Crystal record: Hf3MoAl2 (P-3m1)

Hf3MoAl2 was modelled from Hf3NbAl2 (P-3m1; itself a constructed crystal) by replacing Nb by Mo.

Method
We optimised the atoms and lattice with plane-wave r2SCAN in our DFT code, keeping the symmetry. For comparison we relaxed it with PBEsol (our DFT code) and the machine-learned potential MACE-MPA-0.

Computing times, on virtual CPUs of a shared AMD EPYC server
Method | k-points | One run
r2SCAN (our DFT code) | 9×9×6 | 52 s on 1 CPU
PBEsol (our DFT code) | 9×9×6 | 35 s on 1 CPU
v2-sregTM (VASP) | 9×9×6 | not given
SCAN (GPAW) | 9×9×6 | not given
HSE06 (VASP) | 8×8×6 | not given
MACE-MPA-0 | n/a | under 1 s on 1 CPU
PBEsol+DMFT (w2dynamics) | 10×10×8 | not given
One run is the wall time to compute the 6-atom cell from scratch, at fixed geometry with those k-points, plus any analysis of its bands, orbitals and charges, which differs between methods. HSE06 (VASP) takes its exact exchange from every second k-point along each axis. DMFT's k-points and times are for primitive cells, which can have fewer atoms, and one run covers its bands and all the iterations of its loop.

Structure
The crystal is trigonal (P-3m1). Its primitive cell in POSCAR format:
Hf3MoAl2
1.0
4.7027 0 0
-2.3513 4.0726 0
0 0 5.7863
Al Mo Hf
2 1 3
Direct
0.3333 0.6667 0.8033
0.6667 0.3333 0.1967
0 0 0.5
0 0 0
0.3333 0.6667 0.3216
0.6667 0.3333 0.6784

Properties
Property | Method and value
Formation energy (eV/atom) | r2SCAN gives −0.376, PBEsol gives −0.322, MACE-MPA-0 gives −0.306
Volume per atom (Å³) | r2SCAN gives 18.47, PBEsol gives 18.11, MACE-MPA-0 gives 18.32
Bulk modulus (GPa) | PBEsol gives 142, MACE-MPA-0 gives 157
Shear modulus (GPa) | PBEsol gives 62, MACE-MPA-0 gives 69
Debye temperature from elasticity (K) | PBEsol gives 309, MACE-MPA-0 gives 327
Highest TO phonon at Γ (cm⁻¹) | PBEsol gives 319, MACE-MPA-0 gives 286

It has no band gap in r2SCAN. Dynamical mean-field theory (PBEsol+DMFT in w2dynamics; U = 3.2 eV and J = 0.53 eV on Mo d) describes the paramagnet at 600 K. Such results depend on U and J. The paramagnet is a Fermi liquid. It has a mass enhancement of 1.0 and no large unscreened d moment.

Stability
At 0 K, PBEsol finds no imaginary vibration at the zone centre.